Relaxed crystal structures

Y2W2O7 (I41/a), relaxed in r2SCAN+U:
{"group": "I4_1/a", "origin": 2, "cell": {"a": 7.301, "c": 10.298}, "sites": [["Y", "8c", 0, 0, 0], ["W", "8d", 0, 0, 0.5], ["O", "4a", 0, 0.25, 0.125], ["O", "8e", 0, 0.25, 0.4118], ["O", "16f", 0.2107, 0.0318, 0.6339]]}

WO2 (Pnma), relaxed in r2SCAN:
{"group": "Pbnm", "cell": {"a": 4.787, "b": 9.686, "c": 8.435}, "sites": [["W", "4c", -0.0208, 0.865, 0.25], ["W", "8d", -0.0075, 0.6339, 0.1009], ["O", "4c", 0.6961, 0.7059, 0.25], ["O", "4c", 0.2545, 0.5406, 0.25], ["O", "8d", 0.2238, 0.8009, 0.0725], ["O", "8d", 0.7223, 0.9556, 0.0866]]}

WO2 (Pna21), relaxed in r2SCAN+U:
{"group": "Pna2_1", "cell": {"a": 9.757, "b": 8.355, "c": 4.818}, "sites": [["W", "4a", 0.8624, 0.0715, 0.0164], ["W", "4a", 0.6346, 0.2277, 0], ["W", "4a", 0.6315, 0.9238, -0.0035], ["O", "4a", 0.705, 0.075, 0.2963], ["O", "4a", 0.7032, 0.3972, 0.2661], ["O", "4a", 0.7014, 0.7491, 0.2583], ["O", "4a", 0.957, 0.2523, 0.2218], ["O", "4a", 0.963, 0.58, 0.2468], ["O", "4a", 0.9532, 0.9201, 0.2857]]}
